Relaxed structures from a DFT study of Hf on Al's site in AlN (P63mc)

They can include metastable forms and reference structures, such as a clean host or a free molecule. Learned potentials proposed many of the starting structures, and made any amorphous part.

A periodic cell (Al149HfN150, charge +1), relaxed in r2SCAN:
300
Lattice="15.5355 0 0 -7.7677 13.4541 0 0 0 14.9367" pbc="T T T"
Al 0.008 1.799 0.001
Al 3.106 1.797 0
Al 6.205 1.799 0.001
Al 9.285 1.855 0.005
Al 12.463 1.855 0.005
Al -1.545 4.498 0.002
Al 1.555 4.483 0
Al 4.657 4.483 0
Al 7.758 4.498 0.002
Al 10.874 4.5 0
Al -3.109 7.176 0
Al -0.008 7.161 0.002
Al 3.106 7.166 0.001
Al 6.22 7.161 0.002
Al 9.322 7.176 0
Al 1.518 9.805 0.005
Al 4.695 9.805 0.005
Al -4.661 9.865 0
Al -1.567 9.859 0
Al 7.78 9.859 0
Al -6.198 12.559 0.002
Al -3.124 12.559 0.002
Al -0.071 12.558 0.005
Al 6.284 12.558 0.005
N -0.002 1.793 1.9
N 3.106 1.795 1.9
N 6.215 1.793 1.9
N 9.321 1.796 1.9
N 12.427 1.796 1.9
N -1.553 4.486 1.902
N 1.553 4.485 1.9
N 4.659 4.485 1.9
N 7.765 4.486 1.902
N 10.874 4.484 1.9
N -3.107 7.175 1.9
N -0.001 7.174 1.902
N 3.106 7.177 1.9
N 6.213 7.174 1.902
N 9.32 7.175 1.9
N -4.661 9.867 1.9
N -1.554 9.867 1.9
N 1.551 9.866 1.9
N 4.662 9.866 1.9
N 7.767 9.867 1.9
N -6.213 12.558 1.902
N -3.109 12.558 1.902
N -0.002 12.556 1.9
N 6.214 12.556 1.9
N 3.106 12.557 1.971
Al 1.555 0.898 2.492
Al 4.658 0.898 2.492
Al 7.763 0.9 2.499
Al 10.874 0.934 2.532
Al 13.986 0.9 2.499
Al 0.001 3.589 2.492
Al 3.106 3.588 2.491
Al 6.211 3.589 2.492
Al 9.318 3.598 2.497
Al 12.43 3.598 2.497
Al -1.555 6.279 2.494
Al 1.553 6.276 2.492
Al 4.66 6.276 2.492
Al 7.768 6.279 2.494
Al 10.874 6.281 2.491
Al -3.11 8.968 2.491
Al -0.008 8.963 2.497
Al 3.106 8.965 2.499
Al 6.221 8.963 2.497
Al 9.323 8.968 2.491
Al 1.521 11.642 2.532
Al 4.692 11.642 2.532
Al -4.661 11.659 2.494
Al -1.564 11.657 2.497
Al 7.777 11.657 2.497
N 1.552 0.897 4.39
N 4.66 0.897 4.39
N 7.769 0.896 4.396
N 10.874 0.901 4.411
N 13.979 0.896 4.396
N -0.001 3.587 4.39
N 3.106 3.588 4.389
N 6.213 3.587 4.39
N 9.32 3.587 4.394
N 12.428 3.587 4.394
N -1.555 6.279 4.391
N 1.553 6.279 4.39
N 4.66 6.279 4.39
N 7.767 6.279 4.391
N 10.874 6.278 4.389
N -3.108 8.97 4.389
N 0 8.97 4.394
N 3.106 8.972 4.396
N 6.212 8.97 4.394
N 9.32 8.97 4.389
N -4.661 11.66 4.391
N -1.553 11.661 4.394
N 1.549 11.658 4.411
N 4.664 11.658 4.411
N 7.766 11.661 4.394
Al 0.002 1.796 4.982
Al 3.106 1.795 4.98
Al 6.211 1.796 4.982
Al 9.316 1.799 4.997
Al 12.432 1.799 4.997
Al -1.552 4.486 4.982
Al 1.554 4.484 4.98
Al 4.659 4.484 4.98
Al 7.765 4.486 4.982
Al 10.874 4.487 4.983
Al -3.108 7.176 4.98
Al -0.001 7.173 4.982
Al 3.106 7.173 4.982
Al 6.213 7.173 4.982
Al 9.321 7.176 4.98
Al -4.661 9.866 4.98
Al -1.557 9.865 4.983
Al 1.551 9.86 4.997
Al 4.662 9.86 4.997
Al 7.769 9.865 4.983
Al -6.213 12.559 4.982
Al -3.11 12.559 4.982
Al -0.007 12.559 4.997
Al 3.106 12.557 4.997
Al 6.22 12.559 4.997
N 0 1.794 6.88
N 3.106 1.794 6.879
N 6.213 1.794 6.88
N 9.321 1.794 6.893
N 12.427 1.794 6.893
N -1.554 4.485 6.88
N 1.553 4.485 6.879
N 4.66 4.485 6.879
N 7.766 4.485 6.88
N 10.874 4.486 6.88
N -3.108 7.176 6.879
N 0 7.175 6.88
N 3.106 7.175 6.88
N 6.213 7.175 6.88
N 9.321 7.176 6.879
N -4.661 9.866 6.879
N -1.555 9.866 6.88
N 1.553 9.867 6.893
N 4.66 9.867 6.893
N 7.768 9.866 6.88
N -6.215 12.558 6.88
N -3.108 12.558 6.88
N 0 12.557 6.893
N 3.106 12.557 6.896
N 6.213 12.557 6.893
Al 1.554 0.898 7.469
Al 4.658 0.898 7.469
Al 7.762 0.9 7.472
Al 10.874 0.897 7.483
Al 13.986 0.9 7.472
Al 0.001 3.589 7.469
Al 3.106 3.588 7.468
Al 6.212 3.589 7.469
Al 9.32 3.593 7.47
Al 12.428 3.593 7.47
Al -1.555 6.279 7.467
Al 1.553 6.277 7.469
Al 4.66 6.277 7.469
Al 7.768 6.279 7.467
Al 10.874 6.281 7.469
Al -3.109 8.969 7.469
Al -0.005 8.966 7.47
Al 3.106 8.964 7.472
Al 6.218 8.966 7.47
Al 9.322 8.969 7.469
Al -4.661 11.66 7.467
Al -1.559 11.658 7.47
Al 1.553 11.66 7.483
Al 4.66 11.66 7.483
Al 7.772 11.658 7.47
N 1.554 0.898 9.368
N 4.659 0.898 9.368
N 7.762 0.9 9.369
N 10.874 0.894 9.394
N 13.986 0.9 9.369
N 0 3.588 9.368
N 3.106 3.588 9.368
N 6.213 3.588 9.368
N 9.32 3.593 9.368
N 12.428 3.593 9.368
N -1.555 6.279 9.366
N 1.553 6.278 9.368
N 4.66 6.278 9.368
N 7.768 6.279 9.366
N 10.874 6.28 9.368
N -3.109 8.969 9.368
N -0.005 8.967 9.368
N 3.106 8.964 9.369
N 6.218 8.967 9.368
N 9.322 8.969 9.368
N -4.661 11.659 9.366
N -1.559 11.658 9.368
N 1.555 11.662 9.394
N 4.657 11.662 9.394
N 7.771 11.658 9.368
Al 9.31 1.803 9.948
Al 12.438 1.803 9.948
Al 1.55 9.852 9.948
Al 4.663 9.852 9.948
Al -0.014 12.562 9.948
Al 6.227 12.562 9.948
Al 0.005 1.797 9.957
Al 3.106 1.795 9.957
Al 6.208 1.797 9.957
Al -1.551 4.488 9.955
Al 1.554 4.484 9.957
Al 4.659 4.484 9.957
Al 7.764 4.488 9.955
Al 10.874 4.489 9.956
Al -3.108 7.176 9.956
Al -0.002 7.171 9.955
Al 3.106 7.169 9.957
Al 6.215 7.171 9.955
Al 9.321 7.176 9.956
Al -4.661 9.866 9.956
Al -1.558 9.864 9.956
Al 7.771 9.864 9.956
Al -6.211 12.558 9.955
Al -3.112 12.558 9.955
Al 3.106 12.557 9.979
N 9.306 1.807 11.848
N 12.442 1.807 11.848
N 1.549 9.847 11.848
N 4.664 9.847 11.848
N -0.019 12.563 11.848
N 6.232 12.563 11.848
N 0.003 1.796 11.859
N 3.106 1.795 11.858
N 6.21 1.796 11.859
N -1.55 4.488 11.854
N 1.554 4.484 11.858
N 4.659 4.484 11.858
N 7.762 4.488 11.854
N 10.874 4.487 11.857
N -3.108 7.175 11.856
N -0.001 7.17 11.854
N 3.106 7.171 11.859
N 6.214 7.17 11.854
N 9.32 7.175 11.856
N -4.661 9.867 11.856
N -1.556 9.865 11.857
N 7.769 9.865 11.857
N -6.21 12.56 11.854
N -3.113 12.56 11.854
N 3.106 12.557 11.937
Al 1.557 0.898 12.445
Al 4.656 0.898 12.445
Al 7.759 0.902 12.439
Al 13.989 0.902 12.439
Al 10.874 0.954 12.391
Al 0.002 3.591 12.445
Al 3.106 3.588 12.446
Al 6.211 3.591 12.445
Al 9.314 3.604 12.441
Al 12.434 3.604 12.441
Al -1.555 6.279 12.444
Al 1.552 6.275 12.445
Al 4.661 6.275 12.445
Al 7.768 6.279 12.444
Al 10.874 6.283 12.445
Al -3.111 8.967 12.445
Al -0.012 8.956 12.441
Al 3.106 8.96 12.439
Al 6.224 8.956 12.441
Al 9.324 8.967 12.445
Al 1.504 11.632 12.391
Al 4.709 11.632 12.391
Al -4.661 11.659 12.444
Al -1.571 11.658 12.441
Al 7.784 11.658 12.441
N 1.554 0.897 14.348
N 4.659 0.897 14.348
N 7.771 0.895 14.348
N 13.977 0.895 14.348
N 10.874 1.043 14.301
N 0 3.589 14.348
N 3.106 3.588 14.347
N 6.213 3.589 14.348
N 9.31 3.619 14.343
N 12.438 3.619 14.343
N -1.557 6.28 14.345
N 1.552 6.278 14.348
N 4.661 6.278 14.348
N 7.769 6.28 14.345
N 10.874 6.284 14.346
N -0.022 8.945 14.343
N 6.235 8.945 14.343
N -3.113 8.967 14.346
N 3.106 8.974 14.348
N 9.326 8.967 14.346
N 1.426 11.587 14.301
N 4.786 11.587 14.301
N -4.661 11.658 14.345
N -1.586 11.654 14.343
N 7.799 11.654 14.343
Hf 3.106 12.557 14.865

A periodic cell (Al149HfN150, net moment 1 μB), relaxed in r2SCAN:
300
Lattice="15.5355 0 0 -7.7677 13.4541 0 0 0 14.9367" pbc="T T T"
Al -0.001 1.79 0.003
Al 3.109 1.79 0.003
Al 6.214 1.797 -0.001
Al 9.32 1.797 -0.001
Al 12.425 1.79 0.003
Al -1.56 4.473 0.001
Al 1.558 4.473 0.001
Al 4.662 4.482 0
Al 7.767 4.485 -0.001
Al 10.872 4.482 0
Al 6.216 7.175 -0.001
Al 9.318 7.175 -0.001
Al 7.767 9.867 -0.001
Al -6.213 12.557 0.003
Al -3.101 12.561 0.015
Al 3.099 12.561 0.015
Al 6.212 12.557 0.003
N -1.742 9.923 1.785
N 1.741 9.923 1.785
N -0.001 1.787 1.902
N 3.111 1.786 1.902
N 6.21 1.807 1.9
N 9.324 1.807 1.9
N 12.423 1.786 1.902
N -1.568 4.454 1.9
N 1.566 4.454 1.9
N 4.661 4.484 1.901
N 7.767 4.487 1.9
N 10.873 4.484 1.901
N -0.001 7.043 1.881
N -3.11 7.168 1.899
N 3.109 7.168 1.899
N 6.216 7.175 1.901
N 9.318 7.175 1.901
N -4.703 9.869 1.895
N 4.702 9.869 1.895
N 7.767 9.868 1.899
N -6.213 12.557 1.902
N -3.091 12.562 1.915
N -0.001 12.615 1.857
N 3.09 12.562 1.915
N 6.211 12.557 1.902
Hf -0.001 9.097 2.414
Al 1.555 0.894 2.491
Al 4.666 0.894 2.494
Al 7.767 0.919 2.483
Al 10.868 0.894 2.494
Al 13.979 0.894 2.491
Al -0.001 3.577 2.49
Al 3.117 3.572 2.492
Al 6.214 3.592 2.491
Al 9.32 3.592 2.491
Al 12.417 3.572 2.492
Al -1.572 6.234 2.496
Al 1.571 6.234 2.496
Al 4.666 6.273 2.49
Al 7.767 6.277 2.49
Al 10.868 6.273 2.49
Al -3.18 8.963 2.481
Al 3.179 8.963 2.481
Al 6.231 8.968 2.493
Al 9.303 8.968 2.493
Al -4.651 11.665 2.489
Al -1.5 11.662 2.523
Al 1.499 11.662 2.523
Al 4.65 11.665 2.489
Al 7.767 11.661 2.488
N 1.553 0.897 4.392
N 4.658 0.904 4.396
N 7.767 0.9 4.389
N 10.876 0.904 4.396
N 13.981 0.897 4.392
N -0.001 3.586 4.392
N 3.109 3.586 4.393
N 6.214 3.591 4.392
N 9.32 3.591 4.392
N 12.425 3.586 4.393
N -1.558 6.268 4.396
N 1.556 6.268 4.396
N 4.659 6.281 4.391
N 7.767 6.28 4.39
N 10.875 6.281 4.391
N -3.104 8.974 4.383
N 3.102 8.974 4.383
N 6.215 8.969 4.393
N 9.319 8.969 4.393
N -4.663 11.661 4.393
N -1.569 11.678 4.433
N 1.568 11.678 4.433
N 4.662 11.661 4.393
N 7.767 11.659 4.389
N -0.001 8.94 4.501
Al -0.001 1.791 4.981
Al 3.106 1.794 4.982
Al 6.214 1.796 4.98
Al 9.32 1.796 4.98
Al 12.428 1.794 4.982
Al -1.557 4.474 4.985
Al 1.556 4.474 4.985
Al 4.66 4.485 4.981
Al 7.767 4.486 4.98
Al 10.874 4.485 4.981
Al -0.001 7.136 5.015
Al -3.106 7.177 4.982
Al 3.105 7.177 4.982
Al 6.214 7.176 4.98
Al 9.32 7.176 4.98
Al -4.663 9.87 4.982
Al -1.564 9.887 5.015
Al 1.563 9.887 5.015
Al 4.662 9.87 4.982
Al 7.767 9.868 4.982
Al -6.217 12.557 4.978
Al -3.119 12.569 4.992
Al -0.001 12.562 4.996
Al 3.118 12.569 4.992
Al 6.215 12.557 4.978
N -0.001 1.793 6.881
N 3.104 1.795 6.882
N 6.213 1.797 6.881
N 9.321 1.797 6.881
N 12.43 1.795 6.882
N -1.555 4.482 6.884
N 1.554 4.482 6.884
N 4.659 4.486 6.88
N 7.767 4.486 6.88
N 10.875 4.486 6.88
N -3.106 7.177 6.884
N -0.001 7.159 6.906
N 3.105 7.177 6.884
N 6.214 7.176 6.879
N 9.32 7.176 6.879
N -4.661 9.866 6.882
N -1.561 9.869 6.905
N 1.56 9.869 6.905
N 4.66 9.866 6.882
N 7.767 9.868 6.88
N -6.217 12.558 6.879
N -3.116 12.563 6.893
N -0.001 12.561 6.897
N 3.114 12.563 6.893
N 6.216 12.558 6.879
Al 1.552 0.896 7.47
Al 4.658 0.902 7.471
Al 7.767 0.903 7.471
Al 10.876 0.902 7.471
Al 13.982 0.896 7.47
Al -0.001 3.585 7.472
Al 3.108 3.586 7.471
Al 6.214 3.59 7.468
Al 9.32 3.59 7.468
Al 12.426 3.586 7.471
Al -1.558 6.272 7.482
Al 1.556 6.272 7.482
Al 4.661 6.278 7.468
Al 7.767 6.279 7.469
Al 10.873 6.278 7.468
Al -3.112 8.969 7.481
Al -0.001 8.965 7.471
Al 3.111 8.969 7.481
Al 6.215 8.969 7.468
Al 9.319 8.969 7.468
Al -4.666 11.662 7.471
Al -1.559 11.667 7.477
Al 1.558 11.667 7.477
Al 4.664 11.662 7.471
Al 7.767 11.662 7.469
N 1.553 0.897 9.37
N 4.659 0.901 9.369
N 7.767 0.904 9.368
N 10.875 0.901 9.369
N 13.982 0.897 9.37
N -0.001 3.586 9.371
N 3.107 3.588 9.37
N 6.214 3.59 9.367
N 9.32 3.59 9.367
N 12.427 3.588 9.37
N -1.555 6.276 9.379
N 1.554 6.276 9.379
N 4.662 6.278 9.366
N 7.767 6.279 9.368
N 10.872 6.278 9.366
N -3.11 8.968 9.38
N -0.001 8.967 9.376
N 3.109 8.968 9.38
N 6.215 8.968 9.366
N 9.319 8.968 9.366
N -4.666 11.661 9.368
N -1.557 11.661 9.377
N 1.555 11.661 9.377
N 4.664 11.661 9.368
N 7.767 11.661 9.369
Al -0.001 1.792 9.961
Al 3.106 1.794 9.96
Al 6.212 1.797 9.956
Al 9.322 1.797 9.956
Al 12.428 1.794 9.96
Al -1.555 4.48 9.961
Al 1.553 4.48 9.961
Al 4.661 4.484 9.958
Al 7.767 4.485 9.957
Al 10.873 4.484 9.958
Al -3.112 7.171 9.957
Al -0.001 7.175 9.964
Al 3.11 7.171 9.957
Al 6.214 7.175 9.956
Al 9.32 7.175 9.956
Al -4.667 9.869 9.956
Al -1.553 9.866 9.962
Al 1.552 9.866 9.962
Al 4.666 9.869 9.956
Al 7.767 9.867 9.956
Al -6.216 12.558 9.961
Al -3.113 12.561 9.953
Al -0.001 12.564 9.95
Al 3.112 12.561 9.953
Al 6.215 12.558 9.961
N -3.114 12.561 11.849
N -0.001 12.567 11.844
N 3.113 12.561 11.849
N -0.001 1.792 11.86
N 3.105 1.793 11.859
N 6.21 1.797 11.854
N 9.324 1.797 11.854
N 12.429 1.793 11.859
N -1.554 4.48 11.859
N 1.553 4.48 11.859
N 4.66 4.484 11.857
N 7.767 4.485 11.856
N 10.874 4.484 11.857
N -3.112 7.168 11.852
N -0.001 7.177 11.872
N 3.11 7.168 11.852
N 6.214 7.175 11.856
N 9.32 7.175 11.856
N -4.67 9.871 11.851
N -1.553 9.864 11.871
N 1.552 9.864 11.871
N 4.668 9.871 11.851
N 7.767 9.868 11.855
N -6.216 12.558 11.86
N 6.214 12.558 11.86
Al 1.553 0.897 12.45
Al 4.66 0.898 12.448
Al 7.767 0.907 12.437
Al 10.875 0.898 12.448
Al 13.981 0.897 12.45
Al -0.001 3.584 12.45
Al 3.109 3.585 12.448
Al 6.214 3.588 12.447
Al 9.32 3.588 12.447
Al 12.425 3.585 12.448
Al -1.561 6.272 12.442
Al 1.559 6.272 12.442
Al 4.664 6.275 12.447
Al 7.767 6.278 12.446
Al 10.87 6.275 12.447
Al -3.125 8.962 12.424
Al 3.123 8.962 12.424
Al 6.217 8.969 12.444
Al 9.317 8.969 12.444
Al -4.661 11.663 12.449
Al -1.556 11.675 12.425
Al 1.555 11.675 12.425
Al 4.66 11.663 12.449
Al 7.767 11.661 12.449
Al -0.001 8.967 12.462
N 1.554 0.896 14.349
N 4.662 0.898 14.348
N 7.767 0.914 14.329
N 10.872 0.898 14.348
N 13.98 0.896 14.349
N 3.111 3.583 14.346
N 6.214 3.59 14.346
N 9.32 3.59 14.346
N 12.423 3.583 14.346
N -1.564 6.269 14.34
N 1.563 6.269 14.34
N 4.665 6.275 14.347
N 7.767 6.278 14.346
N 10.869 6.275 14.347
N -3.14 8.955 14.311
N 3.139 8.955 14.311
N 6.221 8.967 14.342
N 9.313 8.967 14.342
N -1.555 11.681 14.313
N 1.554 11.681 14.313
N 7.767 11.661 14.349
N -0.001 3.585 14.35
N -0.001 8.971 14.406
N -4.657 11.662 14.35
N 4.655 11.662 14.35
Al -0.001 7.131 14.92
Al -3.114 7.172 14.929
Al 3.113 7.172 14.929
Al -4.676 9.867 14.931
Al -1.615 9.891 14.852
Al 1.613 9.891 14.852
Al 4.675 9.867 14.931
Al -0.001 12.577 14.913

A periodic cell (Al149HfN150, charge -1, net moment 2 μB), relaxed in r2SCAN:
300
Lattice="15.5355 0 0 -7.7677 13.4541 0 0 0 14.9367" pbc="T T T"
Al 12.407 1.724 0.006
Al 3.122 1.795 0.002
Al 6.206 1.797 0.003
Al 9.277 1.819 0.006
Al 0.082 1.88 0.017
Al 1.571 4.508 0.008
Al 4.664 4.482 0.004
Al 7.761 4.49 0.003
Al 10.872 4.476 0.004
Al 3.096 7.148 0.008
Al -3.107 7.172 0.001
Al -0.001 7.176 -0.001
Al 6.22 7.162 0.002
Al 9.328 7.161 0.003
Al 4.627 9.752 0.017
Al 7.791 9.842 0
Al -1.55 9.868 0.001
Al -6.182 12.549 0
Al -3.092 12.558 0.003
Al 0.006 12.563 0.004
Al 3.157 12.61 0.006
N 0.011 1.806 1.915
N 3.109 1.796 1.905
N 6.208 1.797 1.905
N 9.306 1.802 1.911
N 12.416 1.817 1.929
N -1.552 4.488 1.904
N 1.559 4.489 1.91
N 4.661 4.484 1.905
N 7.762 4.488 1.905
N 10.866 4.492 1.908
N -3.109 7.177 1.903
N 0 7.175 1.902
N 3.106 7.168 1.91
N 6.213 7.172 1.905
N 9.319 7.174 1.905
N -4.661 9.866 1.901
N -1.556 9.867 1.903
N 1.551 9.863 1.904
N 4.655 9.85 1.915
N 7.769 9.86 1.902
N -6.208 12.559 1.902
N -3.107 12.559 1.905
N -0.011 12.56 1.908
N 3.08 12.556 1.929
N 6.214 12.557 1.969
Al 1.553 0.896 2.495
Al 4.66 0.897 2.493
Al 7.763 0.898 2.494
Al 10.871 0.899 2.489
Al 13.966 0.905 2.491
Al 0 3.596 2.498
Al 3.108 3.588 2.494
Al 6.213 3.588 2.494
Al 9.318 3.591 2.494
Al 12.423 3.597 2.491
Al -1.554 6.279 2.487
Al 1.551 6.28 2.498
Al 4.66 6.277 2.494
Al 7.767 6.279 2.493
Al 10.873 6.28 2.492
Al -3.108 8.969 2.489
Al -0.001 8.969 2.487
Al 3.1 8.965 2.498
Al 6.214 8.969 2.495
Al 9.322 8.968 2.49
Al -4.66 11.66 2.49
Al -1.556 11.661 2.492
Al 1.543 11.66 2.491
Al 4.645 11.669 2.491
Al 7.768 11.66 2.485
N 1.555 0.897 4.396
N 4.66 0.897 4.393
N 7.762 0.897 4.394
N 10.869 0.9 4.397
N 13.983 0.907 4.399
N 0.001 3.594 4.397
N 3.107 3.588 4.394
N 6.212 3.588 4.394
N 9.318 3.592 4.394
N 12.426 3.599 4.397
N -1.554 6.282 4.389
N 1.551 6.28 4.396
N 4.66 6.278 4.394
N 7.767 6.279 4.393
N 10.874 6.283 4.392
N -3.108 8.97 4.39
N -0.004 8.968 4.389
N 3.102 8.966 4.397
N 6.215 8.968 4.396
N 9.322 8.968 4.391
N -4.659 11.66 4.391
N -1.558 11.659 4.392
N 1.543 11.656 4.397
N 4.652 11.653 4.399
N 7.776 11.655 4.395
Al -0.002 1.796 4.98
Al 3.107 1.794 4.981
Al 6.212 1.794 4.982
Al 9.318 1.796 4.976
Al 12.427 1.799 4.974
Al -1.555 4.489 4.98
Al 1.554 4.486 4.982
Al 4.66 4.485 4.982
Al 7.766 4.486 4.982
Al 10.873 4.488 4.979
Al -3.108 7.176 4.979
Al -0.003 7.177 4.981
Al 3.106 7.174 4.982
Al 6.214 7.175 4.981
Al 9.321 7.176 4.98
Al -4.661 9.866 4.978
Al -1.555 9.866 4.979
Al 1.548 9.865 4.98
Al 4.657 9.866 4.98
Al 7.769 9.867 4.98
Al -6.214 12.555 4.98
Al -3.108 12.557 4.98
Al -0.005 12.557 4.979
Al 3.101 12.556 4.974
Al 6.213 12.558 4.96
N 0 1.795 6.882
N 3.109 1.795 6.878
N 6.212 1.795 6.88
N 9.316 1.797 6.875
N 12.429 1.796 6.877
N -1.553 4.489 6.877
N 1.555 4.486 6.88
N 4.66 4.485 6.881
N 7.765 4.486 6.88
N 10.871 4.488 6.877
N -3.107 7.176 6.88
N -0.002 7.176 6.881
N 3.107 7.173 6.88
N 6.214 7.173 6.878
N 9.321 7.175 6.879
N -4.659 9.865 6.878
N -1.554 9.866 6.88
N 1.55 9.863 6.877
N 4.659 9.865 6.882
N 7.769 9.865 6.88
N -6.212 12.556 6.88
N -3.107 12.558 6.879
N -0.005 12.558 6.877
N 3.105 12.555 6.877
N 6.215 12.556 6.87
Al 1.555 0.898 7.464
Al 4.66 0.897 7.47
Al 7.767 0.897 7.467
Al 10.871 0.899 7.456
Al 13.981 0.892 7.466
Al -0.002 3.591 7.466
Al 3.107 3.588 7.469
Al 6.214 3.588 7.47
Al 9.32 3.588 7.467
Al 12.428 3.592 7.461
Al -1.554 6.279 7.472
Al 1.552 6.279 7.47
Al 4.66 6.278 7.469
Al 7.767 6.278 7.47
Al 10.875 6.278 7.47
Al -3.107 8.969 7.471
Al -0.001 8.969 7.472
Al 3.104 8.969 7.466
Al 6.214 8.967 7.464
Al 9.323 8.969 7.467
Al -4.659 11.659 7.467
Al -1.554 11.66 7.47
Al 1.55 11.658 7.461
Al 4.664 11.663 7.466
Al 7.765 11.661 7.466
N 10.869 0.9 9.347
N 1.559 0.898 9.357
N 4.661 0.897 9.368
N 7.765 0.896 9.364
N 13.982 0.89 9.372
N -0.001 3.593 9.36
N 3.108 3.588 9.367
N 6.214 3.588 9.368
N 9.321 3.59 9.364
N 12.428 3.596 9.354
N -1.554 6.279 9.372
N 1.552 6.279 9.367
N 4.66 6.277 9.367
N 7.768 6.278 9.368
N 10.876 6.278 9.368
N -3.106 8.968 9.37
N 0 8.969 9.372
N 3.101 8.967 9.36
N 6.216 8.964 9.357
N 9.327 8.966 9.364
N -4.655 11.657 9.364
N -1.553 11.659 9.368
N 1.546 11.656 9.354
N 4.666 11.663 9.372
N 7.77 11.658 9.37
Al 0.005 1.798 9.945
Al 12.419 1.8 9.938
Al 4.66 9.859 9.945
Al 7.769 9.858 9.949
Al -6.207 12.56 9.949
Al 3.096 12.562 9.938
Al 3.108 1.794 9.958
Al 6.216 1.793 9.959
Al 9.321 1.794 9.957
Al -1.556 4.482 9.962
Al 1.553 4.485 9.957
Al 4.661 4.484 9.96
Al 7.769 4.483 9.959
Al 10.876 4.483 9.96
Al -3.107 7.174 9.962
Al 0 7.175 9.962
Al 3.106 7.176 9.957
Al 6.214 7.174 9.958
Al 9.323 7.173 9.959
Al -4.659 9.865 9.96
Al -1.553 9.867 9.962
Al 1.554 9.869 9.962
Al -3.104 12.557 9.959
Al 0.002 12.557 9.96
Al 6.221 12.553 9.983
N 0.013 1.805 11.826
N 9.317 1.796 11.845
N 12.406 1.82 11.816
N 4.657 9.849 11.826
N 7.774 9.841 11.841
N -6.189 12.564 11.841
N 3.073 12.563 11.816
N 3.111 1.796 11.857
N 6.214 1.795 11.856
N -1.555 4.483 11.862
N 1.558 4.487 11.852
N 4.661 4.484 11.858
N 7.766 4.484 11.856
N 10.872 4.486 11.857
N -3.107 7.174 11.861
N 0 7.176 11.862
N 3.107 7.17 11.852
N 6.214 7.171 11.857
N 9.324 7.168 11.856
N -4.658 9.865 11.859
N -1.553 9.866 11.861
N 1.554 9.868 11.862
N 6.242 12.541 11.912
N -3.1 12.558 11.856
N -0.003 12.559 11.857
Al 1.549 0.901 12.442
Al 4.663 0.897 12.447
Al 7.772 0.9 12.449
Al 13.952 0.947 12.419
Al 3.107 3.589 12.448
Al 6.215 3.587 12.448
Al 9.321 3.582 12.449
Al 1.554 6.278 12.448
Al 4.66 6.278 12.448
Al 7.768 6.276 12.447
Al 6.208 8.971 12.442
Al 7.821 11.629 12.426
Al 4.602 11.661 12.419
Al 10.889 0.889 12.455
Al 0.004 3.589 12.45
Al 12.422 3.585 12.465
Al -1.553 6.275 12.454
Al 10.875 6.273 12.452
Al -3.104 8.968 12.452
Al 0.003 8.971 12.454
Al 3.108 8.965 12.45
Al 9.326 8.958 12.45
Al -4.649 11.661 12.45
Al -1.549 11.662 12.452
Al 1.552 11.667 12.465
N 1.58 0.9 14.348
N 4.664 0.897 14.348
N 7.741 0.903 14.35
N 10.776 0.954 14.326
N 14.093 1.186 14.266
N 6.211 3.589 14.349
N 9.302 3.608 14.35
N 0.038 3.65 14.348
N 1.551 6.28 14.346
N 7.769 6.275 14.348
N 3.072 8.904 14.348
N 6.225 8.945 14.348
N 9.341 8.94 14.348
N 4.466 11.419 14.266
N 7.9 11.583 14.301
N -4.626 11.658 14.348
N 3.114 3.591 14.351
N 12.41 3.584 14.36
N -1.556 6.278 14.352
N 4.661 6.271 14.351
N 10.878 6.273 14.351
N -3.102 8.966 14.35
N -0.001 8.971 14.352
N -1.548 11.66 14.351
N 1.548 11.678 14.36
Hf 6.049 12.652 14.724
Al -1.561 4.471 14.934
Al -4.657 9.864 14.934
Al 1.561 9.879 14.934
